Relaxed crystal structures

Y3Ni4 (Cmcm), relaxed in r2SCAN:
{"group": "Cmcm", "cell": {"a": 4.042, "b": 9.716, "c": 12.934}, "sites": [["Y", "4c", 0, 0.0022, 0.25], ["Y", "8f", 0, 0.2848, 0.1023], ["Ni", "4a", 0, 0, 0], ["Ni", "4c", 0, 0.7048, 0.25], ["Ni", "8f", 0, 0.429, 0.5847]]}

Y6Ni23 (Fm-3m), relaxed in r2SCAN:
{"group": "Fm-3m", "cell": {"a": 11.689}, "sites": [["Y", "24e", 0.2189, 0, 0], ["Ni", "4b", 0.5, 0.5, 0.5], ["Ni", "24d", 0, 0.25, 0.25], ["Ni", "32f", 0.3768, 0.3768, 0.3768], ["Ni", "32f", 0.1759, 0.1759, 0.1759]]}

Y3Ni8 (Im-3m), relaxed in r2SCAN:
{"group": "Im-3m", "cell": {"a": 8.713}, "sites": [["Y", "12e", 0.2915, 0, 0], ["Ni", "8c", 0.25, 0.25, 0.25], ["Ni", "24h", 0, 0.3318, 0.3318]]}

Y7Ni22 (Fm-3m), relaxed in r2SCAN:
{"group": "Fm-3m", "cell": {"a": 11.86}, "sites": [["Y", "24e", 0.2129, 0, 0], ["Y", "4b", 0.5, 0.5, 0.5], ["Ni", "24d", 0, 0.25, 0.25], ["Ni", "32f", 0.3689, 0.3689, 0.3689], ["Ni", "32f", 0.175, 0.175, 0.175]]}

Y3Ni11 (Fm-3m), relaxed in r2SCAN:
{"group": "Fm-3m", "cell": {"a": 11.678}, "sites": [["Y", "24e", 0.218, 0, 0], ["Ni", "24d", 0, 0.25, 0.25], ["Ni", "32f", 0.3762, 0.3762, 0.3762], ["Ni", "32f", 0.1759, 0.1759, 0.1759]]}

Y6Ni23 (P3m1), relaxed in r2SCAN:
{"group": "P3m1", "cell": {"a": 4.87, "c": 19.879}, "sites": [["Y", "1a", 0, 0, 0.0985], ["Y", "1a", 0, 0, 0.2842], ["Y", "1a", 0, 0, 0.4599], ["Y", "1b", "1/3", "2/3", 0.5334], ["Y", "1b", "1/3", "2/3", 0.7145], ["Y", "1a", 0, 0, 0.9179], ["Ni", "3d", 0.4999, 0.5001, -0.0027], ["Ni", "3d", 0.4998, 0.5002, 0.1937], ["Ni", "3d", 0.4996, 0.5004, 0.3916], ["Ni", "3d", 0.8338, 0.1662, 0.6], ["Ni", "3d", 0.8325, 0.1675, 0.7957], ["Ni", "1b", "1/3", "2/3", 0.0948], ["Ni", "1c", "2/3", "1/3", 0.0951], ["Ni", "1b", "1/3", "2/3", 0.2936], ["Ni", "1c", "2/3", "1/3", 0.2933], ["Ni", "1c", "2/3", "1/3", 0.4957], ["Ni", "1a", 0, 0, 0.6975], ["Ni", "1c", "2/3", "1/3", 0.6969], ["Ni", "1c", "2/3", "1/3", 0.8958]]}

Y6Ni23 (R3m), relaxed in r2SCAN:
{"group": "R3m", "cell": {"a": 4.866, "c": 59.024}, "sites": [["Y", "3a", 0, 0, 0.0362], ["Y", "3a", 0, 0, 0.0999], ["Y", "3a", 0, 0, 0.1647], ["Y", "3a", 0, 0, 0.2278], ["Y", "3a", 0, 0, 0.286], ["Y", "3a", 0, 0, 0.977], ["Ni", "9b", 0.4998, 0.5002, -0.0004], ["Ni", "9b", 0.4999, 0.5001, 0.0662], ["Ni", "9b", 0.5001, 0.4999, 0.1325], ["Ni", "9b", 0.5011, 0.4989, 0.1985], ["Ni", "9b", 0.5028, 0.4972, 0.2628], ["Ni", "3a", 0, 0, 0.6309], ["Ni", "3a", 0, 0, 0.3659], ["Ni", "3a", 0, 0, 0.4326], ["Ni", "3a", 0, 0, 0.499], ["Ni", "3a", 0, 0, 0.5643], ["Ni", "3a", 0, 0, 0.6994], ["Ni", "3a", 0, 0, 0.766], ["Ni", "3a", 0, 0, 0.8324]]}
